Relaxed structures from a DFT study of Ru(cyclo[C(CH2CH2)CHCHCHCH])(dmpd) adsorbed on Ru(10-11)

They can include metastable forms and reference structures, such as a clean host or a free molecule. Learned potentials proposed many of the starting structures, and made any amorphous part.

A slab (C14H19Ru97), relaxed in rev-vdW-DF2 with the first 48 atoms held:
130
Lattice="12.7002 0 0 -2.2867 12.4927 0 0 0 25" pbc="T T F"
Ru -0.196 1.928 6
Ru 6.154 1.928 6
Ru 1.54 4.01 6
Ru 7.89 4.01 6
Ru 3.275 6.092 6
Ru 9.625 6.092 6
Ru -1.339 8.174 6
Ru 5.011 8.174 6
Ru 0.396 10.256 6
Ru 6.746 10.256 6
Ru 2.132 12.338 6
Ru 8.482 12.338 6
Ru 2.401 1.528 6.343
Ru 8.751 1.528 6.343
Ru 4.136 3.61 6.343
Ru 10.486 3.61 6.343
Ru -0.478 5.692 6.343
Ru 5.872 5.692 6.343
Ru 1.257 7.774 6.343
Ru 7.607 7.774 6.343
Ru 2.993 9.856 6.343
Ru 9.343 9.856 6.343
Ru -1.622 11.938 6.343
Ru 4.728 11.938 6.343
Ru 4.419 1.61 8.058
Ru 10.769 1.61 8.058
Ru -0.196 3.692 8.058
Ru 6.154 3.692 8.058
Ru 1.54 5.774 8.058
Ru 7.89 5.774 8.058
Ru 3.275 7.856 8.058
Ru 9.625 7.856 8.058
Ru -1.339 9.939 8.058
Ru 5.011 9.939 8.058
Ru 0.396 12.021 8.058
Ru 6.746 12.021 8.058
Ru 0.665 1.21 8.401
Ru 7.015 1.21 8.401
Ru 2.401 3.292 8.401
Ru 8.751 3.292 8.401
Ru 4.136 5.374 8.401
Ru 10.486 5.374 8.401
Ru -0.478 7.456 8.401
Ru 5.872 7.456 8.401
Ru 1.257 9.539 8.401
Ru 7.607 9.539 8.401
Ru 2.993 11.621 8.401
Ru 9.343 11.621 8.401
Ru 2.677 1.259 10.098
Ru 4.406 3.393 10.135
Ru 6.163 5.458 10.102
Ru 7.888 7.542 10.141
Ru 9.611 9.63 10.144
Ru -1.353 11.693 10.135
Ru 9.01 1.312 10.158
Ru 10.745 3.385 10.152
Ru -0.195 5.466 10.167
Ru 1.556 7.53 10.182
Ru 3.273 9.626 10.165
Ru 4.988 11.734 10.164
Ru 5.258 0.934 10.514
Ru 11.599 0.904 10.469
Ru 0.633 2.974 10.463
Ru 6.985 3.008 10.523
Ru 2.39 5.062 10.493
Ru 8.759 5.066 10.475
Ru 4.144 7.149 10.463
Ru 10.491 7.145 10.474
Ru -0.452 9.215 10.488
Ru 5.862 9.245 10.478
Ru 1.258 11.283 10.493
Ru 7.589 11.319 10.479
Ru 0.931 0.945 12.107
Ru 2.576 2.909 12.108
Ru 10.809 5.118 12.128
Ru -0.196 7.201 12.133
Ru 6.209 7.188 12.118
Ru 7.904 9.288 12.139
Ru 3.307 11.4 12.137
Ru 9.629 11.355 12.142
Ru 7.294 0.97 12.151
Ru 9.073 3.039 12.204
Ru 4.521 5.232 12.151
Ru 1.557 9.296 12.234
Ru 3.488 0.535 12.414
Ru 9.894 0.57 12.419
Ru 11.634 2.649 12.42
Ru 8.767 6.86 12.416
Ru 10.471 8.91 12.413
Ru -0.533 10.999 12.406
Ru 5.894 11.023 12.415
Ru 4.218 8.898 12.483
Ru 5.196 2.679 12.602
Ru 0.69 4.707 12.559
Ru 7.051 4.747 12.552
Ru 2.487 6.792 12.572
Ru 3.024 4.382 13.834
H 8.778 2.997 14.19
C 8.316 4.041 14.188
H 0.231 5.023 14.358
C 1.259 8.774 14.389
C 2.207 9.848 14.355
C 3.405 7.832 14.528
C 3.56 9.282 14.477
H 6.833 1.945 14.604
C 6.184 2.836 14.615
C 6.936 4.102 14.639
H 9.01 4.771 14.614
C 1.975 7.489 14.557
H 1.961 10.872 14.636
H 0.222 8.894 14.71
H 5.244 0.433 14.847
H 3.49 0.86 14.809
C 1.285 5.019 14.876
C 4.839 2.566 15.009
H 4.169 7.182 14.953
H 4.357 9.803 15.014
C 4.482 1.114 15.253
H 5.61 5.666 15.378
H 7.334 6.028 15.521
C 1.422 6.415 15.485
C 3.868 3.528 15.564
H 1.106 4.244 15.642
C 6.589 5.222 15.596
H 0.442 6.765 15.862
H 3.076 3.027 16.138
H 4.286 4.364 16.137
H 4.378 0.926 16.338
H 2.081 6.348 16.372
H 6.578 4.849 16.637

A slab (C14H19Ru97), relaxed in rev-vdW-DF2 with the first 48 atoms held:
130
Lattice="12.7002 0 0 -2.2867 12.4927 0 0 0 25" pbc="T T F"
Ru -0.196 1.928 6
Ru 6.154 1.928 6
Ru 1.54 4.01 6
Ru 7.89 4.01 6
Ru 3.275 6.092 6
Ru 9.625 6.092 6
Ru -1.339 8.174 6
Ru 5.011 8.174 6
Ru 0.396 10.256 6
Ru 6.746 10.256 6
Ru 2.132 12.338 6
Ru 8.482 12.338 6
Ru 2.401 1.528 6.343
Ru 8.751 1.528 6.343
Ru 4.136 3.61 6.343
Ru 10.486 3.61 6.343
Ru -0.478 5.692 6.343
Ru 5.872 5.692 6.343
Ru 1.257 7.774 6.343
Ru 7.607 7.774 6.343
Ru 2.993 9.856 6.343
Ru 9.343 9.856 6.343
Ru -1.622 11.938 6.343
Ru 4.728 11.938 6.343
Ru 4.419 1.61 8.058
Ru 10.769 1.61 8.058
Ru -0.196 3.692 8.058
Ru 6.154 3.692 8.058
Ru 1.54 5.774 8.058
Ru 7.89 5.774 8.058
Ru 3.275 7.856 8.058
Ru 9.625 7.856 8.058
Ru -1.339 9.939 8.058
Ru 5.011 9.939 8.058
Ru 0.396 12.021 8.058
Ru 6.746 12.021 8.058
Ru 0.665 1.21 8.401
Ru 7.015 1.21 8.401
Ru 2.401 3.292 8.401
Ru 8.751 3.292 8.401
Ru 4.136 5.374 8.401
Ru 10.486 5.374 8.401
Ru -0.478 7.456 8.401
Ru 5.872 7.456 8.401
Ru 1.257 9.539 8.401
Ru 7.607 9.539 8.401
Ru 2.993 11.621 8.401
Ru 9.343 11.621 8.401
Ru 2.677 1.261 10.099
Ru 4.407 3.393 10.128
Ru 6.162 5.455 10.122
Ru 7.889 7.548 10.142
Ru 9.611 9.631 10.144
Ru -1.352 11.694 10.135
Ru 9.015 1.305 10.153
Ru 10.749 3.39 10.15
Ru -0.19 5.465 10.168
Ru 1.553 7.529 10.182
Ru 3.272 9.63 10.164
Ru 4.989 11.729 10.163
Ru 5.255 0.933 10.514
Ru 11.607 0.903 10.471
Ru 0.64 2.977 10.466
Ru 6.984 2.987 10.499
Ru 2.397 5.064 10.498
Ru 8.737 5.065 10.495
Ru 10.483 7.138 10.478
Ru 4.141 7.154 10.457
Ru -0.455 9.215 10.488
Ru 5.867 9.244 10.481
Ru 1.257 11.284 10.495
Ru 7.589 11.315 10.476
Ru 0.936 0.949 12.109
Ru 2.587 2.912 12.11
Ru 9.066 3.037 12.138
Ru 10.787 5.108 12.141
Ru 4.522 5.228 12.134
Ru -0.201 7.202 12.134
Ru 6.196 7.216 12.108
Ru 7.906 9.3 12.141
Ru 3.308 11.399 12.14
Ru 9.627 11.361 12.143
Ru 7.3 0.975 12.151
Ru 1.556 9.294 12.234
Ru 3.493 0.539 12.414
Ru 9.887 0.581 12.419
Ru 11.614 2.654 12.418
Ru 8.781 6.864 12.416
Ru 10.473 8.916 12.414
Ru -0.534 11.001 12.405
Ru 5.893 11.03 12.418
Ru 4.209 8.903 12.486
Ru 5.213 2.687 12.602
Ru 0.689 4.705 12.559
Ru 7.103 4.768 12.574
Ru 2.491 6.787 12.576
Ru 3.037 4.395 13.841
H 0.244 5.01 14.363
C 1.254 8.773 14.388
C 2.199 9.85 14.356
C 3.404 7.837 14.529
C 3.554 9.288 14.48
C 6.236 2.781 14.595
C 1.974 7.49 14.557
H 1.95 10.874 14.637
H 6.796 1.835 14.661
C 7.141 3.942 14.673
C 6.75 5.313 14.668
H 0.217 8.889 14.708
H 3.381 1.037 14.809
H 8.946 2.71 14.765
H 5.707 5.615 14.756
H 5.097 0.483 14.866
C 1.3 5.02 14.879
C 4.862 2.641 14.988
H 4.166 7.191 14.964
H 4.349 9.812 15.017
H 9.216 4.438 15.115
H 7.464 6.039 15.067
C 8.508 3.608 15.239
C 4.385 1.226 15.255
C 1.421 6.417 15.487
C 4.017 3.694 15.573
H 1.134 4.239 15.642
H 0.436 6.761 15.855
H 4.556 4.552 16
H 4.266 1.064 16.343
H 3.283 3.297 16.289
H 8.407 3.386 16.319
H 2.074 6.356 16.378

A slab (C14H19Ru97), relaxed in rev-vdW-DF2 with the first 48 atoms held:
130
Lattice="12.7002 0 0 -2.2867 12.4927 0 0 0 25" pbc="T T F"
Ru -0.196 1.928 6
Ru 6.154 1.928 6
Ru 1.54 4.01 6
Ru 7.89 4.01 6
Ru 3.275 6.092 6
Ru 9.625 6.092 6
Ru -1.339 8.174 6
Ru 5.011 8.174 6
Ru 0.396 10.256 6
Ru 6.746 10.256 6
Ru 2.132 12.338 6
Ru 8.482 12.338 6
Ru 2.401 1.528 6.343
Ru 8.751 1.528 6.343
Ru 4.136 3.61 6.343
Ru 10.486 3.61 6.343
Ru -0.478 5.692 6.343
Ru 5.872 5.692 6.343
Ru 1.257 7.774 6.343
Ru 7.607 7.774 6.343
Ru 2.993 9.856 6.343
Ru 9.343 9.856 6.343
Ru -1.622 11.938 6.343
Ru 4.728 11.938 6.343
Ru 4.419 1.61 8.058
Ru 10.769 1.61 8.058
Ru -0.196 3.692 8.058
Ru 6.154 3.692 8.058
Ru 1.54 5.774 8.058
Ru 7.89 5.774 8.058
Ru 3.275 7.856 8.058
Ru 9.625 7.856 8.058
Ru -1.339 9.939 8.058
Ru 5.011 9.939 8.058
Ru 0.396 12.021 8.058
Ru 6.746 12.021 8.058
Ru 0.665 1.21 8.401
Ru 7.015 1.21 8.401
Ru 2.401 3.292 8.401
Ru 8.751 3.292 8.401
Ru 4.136 5.374 8.401
Ru 10.486 5.374 8.401
Ru -0.478 7.456 8.401
Ru 5.872 7.456 8.401
Ru 1.257 9.539 8.401
Ru 7.607 9.539 8.401
Ru 2.993 11.621 8.401
Ru 9.343 11.621 8.401
Ru 10.757 3.363 10.124
Ru 6.144 5.465 10.135
Ru 7.882 7.543 10.141
Ru 9.606 9.625 10.147
Ru -1.353 11.708 10.133
Ru 2.669 1.307 10.151
Ru 9.03 1.298 10.156
Ru 4.407 3.385 10.158
Ru -0.206 5.467 10.151
Ru 1.542 7.548 10.168
Ru 3.28 9.626 10.166
Ru 4.996 11.714 10.153
Ru 5.271 0.897 10.481
Ru 11.616 0.894 10.459
Ru 0.636 2.994 10.484
Ru 7.011 2.974 10.477
Ru 2.374 5.076 10.481
Ru 8.752 5.059 10.464
Ru 4.122 7.151 10.468
Ru 10.479 7.157 10.493
Ru -0.47 9.215 10.509
Ru 5.872 9.234 10.484
Ru 1.254 11.283 10.496
Ru 7.599 11.316 10.5
Ru 0.965 0.975 12.123
Ru 7.313 0.961 12.139
Ru 2.705 3.05 12.138
Ru 9.017 3.061 12.135
Ru 4.453 5.12 12.13
Ru 10.795 5.122 12.132
Ru 6.182 7.187 12.12
Ru 7.911 9.263 12.144
Ru 3.305 11.399 12.147
Ru 9.647 11.382 12.121
Ru -0.23 7.181 12.17
Ru 1.532 9.307 12.26
Ru 3.53 0.598 12.415
Ru 5.276 2.659 12.436
Ru 0.675 4.725 12.422
Ru 6.994 4.749 12.411
Ru 5.881 11.006 12.415
Ru -0.499 11.057 12.396
Ru 9.883 0.563 12.471
Ru 11.654 2.658 12.534
Ru 2.403 6.78 12.502
Ru 8.719 6.777 12.498
Ru 4.199 8.872 12.481
Ru 10.534 8.91 12.531
Ru 10.709 6.749 14.062
H 10.854 9.655 14.162
C 11.146 1.507 14.306
H 9.318 3.316 14.405
C 1.212 8.795 14.427
C 2.278 9.769 14.39
H 10.092 1.136 14.488
C 1.869 7.458 14.483
C 3.308 7.665 14.518
C 3.579 9.101 14.494
H 11.888 0.793 14.674
C 11.392 2.907 14.687
C 10.272 3.807 14.694
C -1.446 8.676 14.722
H 2.129 10.807 14.699
H 4.019 6.935 14.901
H 7.893 4.969 14.976
H 1.389 6.629 15.011
H 4.416 9.55 15.035
H 0.442 4.146 15.067
C -0.053 9.091 15.215
H 0.7 2.409 15.293
C -0.032 3.216 15.434
C 10.037 5.063 15.369
H -0.068 10.184 15.398
H 10.543 8.729 15.571
C 8.589 5.285 15.774
C 11.023 5.924 15.986
H 8.38 6.341 15.997
H -0.636 5.61 16.075
H 0.096 8.622 16.208
H -0.228 3.34 16.514
H 8.361 4.691 16.677
H 10.676 6.538 16.823

A slab (C14H19Ru97), relaxed in rev-vdW-DF2 with the first 48 atoms held:
130
Lattice="12.7002 0 0 -2.2867 12.4927 0 0 0 25" pbc="T T F"
Ru -0.196 1.928 6
Ru 6.154 1.928 6
Ru 1.54 4.01 6
Ru 7.89 4.01 6
Ru 3.275 6.092 6
Ru 9.625 6.092 6
Ru -1.339 8.174 6
Ru 5.011 8.174 6
Ru 0.396 10.256 6
Ru 6.746 10.256 6
Ru 2.132 12.338 6
Ru 8.482 12.338 6
Ru 2.401 1.528 6.343
Ru 8.751 1.528 6.343
Ru 4.136 3.61 6.343
Ru 10.486 3.61 6.343
Ru -0.478 5.692 6.343
Ru 5.872 5.692 6.343
Ru 1.257 7.774 6.343
Ru 7.607 7.774 6.343
Ru 2.993 9.856 6.343
Ru 9.343 9.856 6.343
Ru -1.622 11.938 6.343
Ru 4.728 11.938 6.343
Ru 4.419 1.61 8.058
Ru 10.769 1.61 8.058
Ru -0.196 3.692 8.058
Ru 6.154 3.692 8.058
Ru 1.54 5.774 8.058
Ru 7.89 5.774 8.058
Ru 3.275 7.856 8.058
Ru 9.625 7.856 8.058
Ru -1.339 9.939 8.058
Ru 5.011 9.939 8.058
Ru 0.396 12.021 8.058
Ru 6.746 12.021 8.058
Ru 0.665 1.21 8.401
Ru 7.015 1.21 8.401
Ru 2.401 3.292 8.401
Ru 8.751 3.292 8.401
Ru 4.136 5.374 8.401
Ru 10.486 5.374 8.401
Ru -0.478 7.456 8.401
Ru 5.872 7.456 8.401
Ru 1.257 9.539 8.401
Ru 7.607 9.539 8.401
Ru 2.993 11.621 8.401
Ru 9.343 11.621 8.401
Ru 2.673 1.303 10.14
Ru 4.413 3.382 10.148
Ru 10.758 3.376 10.147
Ru 7.877 7.538 10.132
Ru 3.259 9.63 10.142
Ru 9.612 9.636 10.129
Ru -1.346 11.715 10.111
Ru 4.995 11.711 10.134
Ru 9.033 1.289 10.152
Ru -0.199 5.463 10.158
Ru 6.155 5.463 10.155
Ru 1.527 7.551 10.179
Ru 5.279 0.897 10.467
Ru 11.621 0.865 10.492
Ru 0.663 2.989 10.479
Ru 7.018 2.992 10.48
Ru 2.39 5.068 10.474
Ru 8.75 5.067 10.476
Ru 4.14 7.155 10.494
Ru 10.482 7.153 10.481
Ru -0.498 9.238 10.478
Ru 5.843 9.204 10.487
Ru 1.244 11.289 10.485
Ru 7.606 11.311 10.499
Ru 0.993 0.975 12.126
Ru 7.318 0.967 12.122
Ru 2.718 3.042 12.142
Ru 9.06 3.047 12.139
Ru 4.45 5.087 12.125
Ru 10.789 5.095 12.135
Ru 3.278 11.402 12.123
Ru -0.17 7.191 12.199
Ru 6.202 7.211 12.207
Ru 1.568 9.273 12.195
Ru 7.925 9.3 12.154
Ru 9.687 11.413 12.282
Ru 3.558 0.606 12.414
Ru 5.279 2.65 12.425
Ru 11.619 2.66 12.415
Ru 0.665 4.689 12.425
Ru 7.023 4.7 12.43
Ru 2.43 6.765 12.429
Ru 8.779 6.815 12.402
Ru 9.932 0.643 12.478
Ru 4.188 8.91 12.504
Ru 10.477 8.905 12.474
Ru 5.826 10.926 12.478
Ru -0.435 11.035 12.468
Ru 7.697 11.024 13.969
C 6.571 7.347 14.346
C 0.312 7.595 14.283
C -1.079 8.054 14.286
C 1.178 8.794 14.276
C -1.111 9.533 14.326
C 0.311 9.98 14.268
C 5.226 7.874 14.521
H 7.413 8.018 14.544
C 9.954 11.505 14.465
H -2.093 12.393 14.541
C 4.842 9.264 14.597
H 3.916 11.795 14.662
H 4.444 5.852 14.751
H 6.718 6.356 14.798
H 10.851 7.453 14.774
H 0.636 10.864 14.83
H 0.59 6.702 14.85
H 3.199 7.116 14.94
H 2.08 8.812 14.888
H 3.836 9.388 15.027
C 5.649 10.477 14.974
C 4.257 6.871 15.126
H 9.086 11.88 15.116
C 10.576 10.284 15.167
H 7.589 0.101 15.428
H 9.78 9.573 15.442
C 4.748 11.647 15.374
C 6.865 10.386 15.771
H 7.253 9.391 16.025
H -1.649 10.602 16.119
H 4.4 6.857 16.224
H 4.312 11.44 16.37
H 6.967 11.116 16.584
